Relaxed structures: I4/mmm Pt2Si(101) on Fm-3m BaF2(110)

10 cells of Pt2Si(101) on 5 of BaF2(110), with [010] along [1-1-2]; the film is strained by +0.3% and −5.0% in the plane and +3.4% along its normal. The learned potential PET-MAD placed the film on the substrate, for up to three pairs of terminations. DFT then relaxed up to 6 Å on each side of the interface, with the rest of the substrate held and the rest of the film rigid, and the same atoms of each slab alone.

The interface (45 Ba, 90 F, 80 Pt and 40 Si atoms), relaxed in r2SCAN+rVV10:
255
Lattice="4.3524 6.1552 0 -13.0572 12.3104 0 0 0 44.8" pbc="T T F"
F -2.175 4.73 6.57
F 2.177 4.73 6.57
F -6.528 7.579 6.581
F -2.176 7.579 6.581
F 2.176 7.579 6.581
F -10.88 10.885 6.57
F -6.527 10.885 6.57
F -2.175 10.885 6.57
F -10.881 13.734 6.581
F -6.528 13.734 6.581
Ba -4.354 6.155 6.658
Ba -0.001 6.155 6.658
Ba 4.351 6.155 6.658
Ba -8.706 12.31 6.658
Ba -4.354 12.31 6.658
Ba -2.179 3.079 8.635
Ba 2.174 3.079 8.635
Ba -6.531 9.234 8.635
Ba -2.179 9.234 8.635
Ba -6.531 15.389 8.635
F 0 1.529 8.715
F -4.354 4.629 8.714
F -0.001 4.629 8.714
F -4.352 7.684 8.715
F 0 7.684 8.715
F -8.706 10.784 8.714
F -4.354 10.784 8.714
F -8.705 13.839 8.715
F -4.352 13.839 8.715
F -8.706 16.939 8.714
F -2.176 4.61 10.877
F 2.177 4.61 10.877
Ba -4.354 6.156 10.909
Ba -0.002 6.156 10.909
Ba 4.351 6.156 10.909
F -6.53 7.7 10.877
F -2.177 7.7 10.877
F 2.175 7.7 10.877
F -10.88 10.765 10.877
F -6.528 10.765 10.877
F -2.175 10.765 10.877
Ba -8.707 12.311 10.909
Ba -4.354 12.311 10.909
F -10.882 13.856 10.877
F -6.53 13.856 10.877
F 0 1.539 13.075
Ba -2.176 3.078 13.075
Ba 2.176 3.078 13.075
F -4.352 4.616 13.075
F 0 4.616 13.075
F -4.352 7.694 13.075
F 0 7.694 13.075
Ba -6.529 9.233 13.075
Ba -2.176 9.233 13.075
F -8.705 10.772 13.075
F -4.352 10.772 13.075
F -8.705 13.849 13.075
F -4.352 13.849 13.075
Ba -6.529 15.388 13.075
F -8.705 16.927 13.075
Ba 0 0 15.251
F -2.176 4.616 15.251
F 2.176 4.616 15.251
Ba -4.352 6.155 15.251
Ba 0 6.155 15.251
F -6.529 7.694 15.251
F -2.176 7.694 15.251
F 2.176 7.694 15.251
F -10.881 10.772 15.251
F -6.529 10.772 15.251
F -2.176 10.772 15.251
Ba -8.705 12.31 15.251
Ba -4.352 12.31 15.251
F -10.881 13.849 15.251
F -6.529 13.849 15.251
F 0 1.539 17.428
Ba -2.176 3.078 17.428
Ba 2.176 3.078 17.428
F -4.352 4.616 17.428
F 0 4.616 17.428
F -4.352 7.694 17.428
F 0 7.694 17.428
Ba -6.529 9.233 17.428
Ba -2.176 9.233 17.428
F -8.705 10.772 17.428
F -4.352 10.772 17.428
F -8.705 13.849 17.428
F -4.352 13.849 17.428
Ba -6.529 15.388 17.428
F -8.705 16.927 17.428
Ba 0.007 0.009 19.599
F -2.162 4.628 19.602
F 2.199 4.614 19.627
Ba -4.358 6.157 19.582
Ba 0.009 6.165 19.59
F -6.546 7.704 19.623
F -2.176 7.691 19.598
F 2.191 7.699 19.607
F -10.882 10.76 19.639
F -6.552 10.765 19.628
F -2.198 10.78 19.607
Ba -8.712 12.309 19.601
Ba -4.367 12.304 19.594
F -10.875 13.872 19.638
F -6.541 13.863 19.632
F -4.355 4.614 21.736
F -4.369 7.696 21.742
F -0.002 7.72 21.741
F 0.019 1.571 21.751
Ba -2.163 3.112 21.82
F 0.057 4.652 21.795
Ba -2.188 9.229 21.821
F -8.728 10.767 21.831
F -4.419 10.756 21.791
F -4.358 13.833 21.764
F -8.712 13.853 21.767
F -8.689 16.955 21.843
Ba 2.189 3.102 21.856
Ba -6.551 9.194 21.85
Ba -6.535 15.357 21.855
F -6.519 13.594 23.737
Ba -4.328 6.134 23.822
F -6.541 7.55 23.83
F 2.174 7.603 23.811
F -10.865 13.699 23.785
Ba -0.002 0.09 23.871
F -2.141 4.727 23.877
Ba -0.012 6.231 23.851
F -2.205 7.633 23.877
F -2.178 10.79 23.899
Ba -8.713 12.316 23.878
Ba -4.301 12.258 23.863
F 2.189 4.71 24.225
F -10.941 10.75 24.209
F -6.674 10.611 24.28
Pt -7.018 9.899 26.45
Pt -10.944 10.529 26.512
Pt 2.527 4.973 26.576
Pt -3.132 9.33 26.631
Pt 0.774 8.692 26.723
Pt 0.331 1.917 26.81
Pt -1.431 5.597 26.795
Pt -5.377 6.227 26.879
Pt -4.944 13.014 26.917
Pt -8.818 13.607 26.887
Si 2.615 7.224 27.338
Si -1.284 7.881 27.343
Si -5.176 8.52 27.322
Si -9.064 9.165 27.3
Si -8.645 15.911 27.335
Si 0.466 4.199 27.396
Si -3.512 4.795 27.422
Si -3.11 11.566 27.432
Si -7.012 12.119 27.412
Si -10.906 12.763 27.384
Pt -1.577 3.346 28.32
Pt 0.621 6.436 28.295
Pt -3.298 7.099 28.301
Pt -7.217 7.787 28.3
Pt -1.176 10.1 28.328
Pt -5.127 10.698 28.314
Pt -9.033 11.313 28.317
Pt -6.77 14.548 28.314
Pt -10.691 15.108 28.311
Pt -8.573 18.096 28.291
Pt 0.491 4.216 29.932
Pt -3.433 4.837 29.926
Pt 2.667 7.285 29.929
Pt -1.24 7.894 29.932
Pt -5.155 8.515 29.941
Pt -3.013 11.629 29.915
Pt -6.933 12.242 29.915
Pt -10.851 12.846 29.921
Pt -8.647 15.912 29.944
Pt -9.078 9.14 29.953
Si -1.592 3.429 30.803
Si 0.59 6.511 30.804
Si -3.324 7.128 30.805
Si -7.243 7.75 30.805
Si -1.162 10.202 30.805
Si -5.081 10.82 30.803
Si -8.995 11.44 30.807
Si -6.811 14.517 30.806
Si -10.73 15.13 30.805
Si -8.557 18.206 30.804
Pt 0.248 2.032 31.668
Pt 2.424 5.11 31.668
Pt -1.493 5.726 31.668
Pt -5.41 6.341 31.668
Pt 0.683 8.803 31.668
Pt -3.234 9.419 31.668
Pt -7.151 10.034 31.668
Pt -11.069 10.65 31.668
Pt -4.975 13.112 31.668
Pt -8.892 13.727 31.668
Pt -1.673 3.518 33.318
Pt 0.503 6.595 33.318
Pt -3.414 7.211 33.318
Pt -7.332 7.826 33.318
Pt -1.238 10.289 33.318
Pt -5.155 10.904 33.318
Pt -9.073 11.52 33.318
Pt -6.896 14.597 33.318
Pt -10.814 15.213 33.318
Pt -8.637 18.29 33.318
Si 0.162 2.116 34.176
Si 2.338 5.194 34.176
Si -1.579 5.809 34.176
Si -5.496 6.425 34.176
Si 0.597 8.887 34.176
Si -3.32 9.502 34.176
Si -7.237 10.118 34.176
Si -11.154 10.733 34.176
Si -5.061 13.195 34.176
Si -8.978 13.811 34.176
Pt 0.252 4.41 35.05
Pt -3.665 5.026 35.05
Pt 2.428 7.488 35.05
Pt -1.489 8.104 35.05
Pt -5.406 8.719 35.05
Pt -9.324 9.335 35.05
Pt -3.23 11.797 35.05
Pt -7.147 12.412 35.05
Pt -11.065 13.028 35.05
Pt -8.888 16.105 35.05
Pt 0.144 2.171 36.65
Pt 2.32 5.249 36.65
Pt -1.597 5.864 36.65
Pt -5.514 6.48 36.65
Pt 0.579 8.942 36.65
Pt -3.338 9.558 36.65
Pt -7.255 10.173 36.65
Pt -11.173 10.789 36.65
Pt -5.079 13.251 36.65
Pt -8.996 13.866 36.65
Si 0.307 4.422 37.618
Si -3.61 5.038 37.618
Si 2.483 7.5 37.618
Si -1.434 8.116 37.618
Si -5.351 8.731 37.618
Si -9.268 9.347 37.618
Si -3.175 11.809 37.618
Si -7.092 12.424 37.618
Si -11.009 13.04 37.618
Si -8.833 16.117 37.618
Pt -1.763 3.616 38.238
Pt 0.414 6.693 38.238
Pt -3.504 7.309 38.238
Pt -7.421 7.924 38.238
Pt -1.327 10.386 38.238
Pt -5.245 11.002 38.238
Pt -9.162 11.617 38.238
Pt -6.986 14.695 38.238
Pt -10.903 15.31 38.238
Pt -8.726 18.388 38.238

The strained slab of I4/mmm Pt2Si(101) alone (80 Pt and 40 Si atoms), relaxed in r2SCAN+rVV10:
120
Lattice="4.3524 6.1552 0 -13.0572 12.3104 0 0 0 25.6" pbc="T T F"
Pt 0.313 1.935 7.045
Pt 2.49 5.013 7.045
Pt -1.428 5.628 7.045
Pt -5.345 6.244 7.045
Pt 0.749 8.706 7.045
Pt -3.169 9.322 7.045
Pt -7.086 9.937 7.045
Pt -11.003 10.553 7.045
Pt -4.909 13.015 7.045
Pt -8.827 13.63 7.045
Si 0.425 4.204 7.685
Si -3.492 4.82 7.685
Si 2.601 7.282 7.685
Si -1.316 7.897 7.685
Si -5.233 8.513 7.685
Si -9.15 9.128 7.685
Si -3.057 11.59 7.685
Si -6.974 12.206 7.685
Si -10.891 12.821 7.685
Si -8.715 15.899 7.685
Pt -1.593 3.381 8.618
Pt 0.583 6.459 8.618
Pt -3.334 7.074 8.618
Pt -7.251 7.69 8.618
Pt -1.158 10.152 8.618
Pt -5.075 10.767 8.618
Pt -8.992 11.383 8.618
Pt -6.816 14.46 8.618
Pt -10.733 15.076 8.618
Pt -8.556 18.154 8.618
Pt 0.476 4.225 10.236
Pt -3.441 4.841 10.236
Pt 2.652 7.303 10.236
Pt -1.265 7.918 10.236
Pt -5.182 8.534 10.236
Pt -9.099 9.149 10.236
Pt -3.006 11.612 10.236
Pt -6.923 12.227 10.236
Pt -10.84 12.843 10.236
Pt -8.664 15.92 10.236
Si -1.603 3.441 11.117
Si 0.573 6.519 11.117
Si -3.344 7.134 11.117
Si -7.261 7.75 11.117
Si -1.167 10.212 11.117
Si -5.085 10.827 11.117
Si -9.002 11.443 11.117
Si -6.826 14.521 11.117
Si -10.743 15.136 11.117
Si -8.567 18.214 11.117
Pt 0.234 2.039 11.977
Pt 2.41 5.117 11.977
Pt -1.507 5.732 11.977
Pt -5.425 6.348 11.977
Pt 0.669 8.81 11.977
Pt -3.248 9.425 11.977
Pt -7.165 10.041 11.977
Pt -11.083 10.656 11.977
Pt -4.989 13.119 11.977
Pt -8.906 13.734 11.977
Pt -1.688 3.525 13.627
Pt 0.489 6.602 13.627
Pt -3.429 7.218 13.627
Pt -7.346 7.833 13.627
Pt -1.252 10.295 13.627
Pt -5.17 10.911 13.627
Pt -9.087 11.526 13.627
Pt -6.91 14.604 13.627
Pt -10.828 15.22 13.627
Pt -8.652 18.297 13.627
Si 0.148 2.123 14.485
Si 2.324 5.2 14.485
Si -1.593 5.816 14.485
Si -5.51 6.431 14.485
Si 0.583 8.894 14.485
Si -3.334 9.509 14.485
Si -7.251 10.125 14.485
Si -11.168 10.74 14.485
Si -5.075 13.202 14.485
Si -8.992 13.818 14.485
Pt 0.238 4.417 15.359
Pt -3.68 5.033 15.359
Pt 2.414 7.495 15.359
Pt -1.503 8.11 15.359
Pt -5.42 8.726 15.359
Pt -9.338 9.341 15.359
Pt -3.244 11.803 15.359
Pt -7.162 12.419 15.359
Pt -11.079 13.034 15.359
Pt -8.902 16.112 15.359
Pt 0.13 2.178 16.959
Pt 2.306 5.256 16.959
Pt -1.611 5.871 16.959
Pt -5.529 6.487 16.959
Pt 0.565 8.949 16.959
Pt -3.352 9.564 16.959
Pt -7.269 10.18 16.959
Pt -11.187 10.796 16.959
Pt -5.093 13.258 16.959
Pt -9.011 13.873 16.959
Si 0.293 4.429 17.927
Si -3.624 5.045 17.927
Si 2.469 7.507 17.927
Si -1.448 8.122 17.927
Si -5.365 8.738 17.927
Si -9.282 9.353 17.927
Si -3.189 11.815 17.927
Si -7.106 12.431 17.927
Si -11.023 13.046 17.927
Si -8.847 16.124 17.927
Pt -1.777 3.622 18.547
Pt 0.399 6.7 18.547
Pt -3.518 7.316 18.547
Pt -7.435 7.931 18.547
Pt -1.342 10.393 18.547
Pt -5.259 11.009 18.547
Pt -9.176 11.624 18.547
Pt -7 14.702 18.547
Pt -10.917 15.317 18.547
Pt -8.741 18.395 18.547
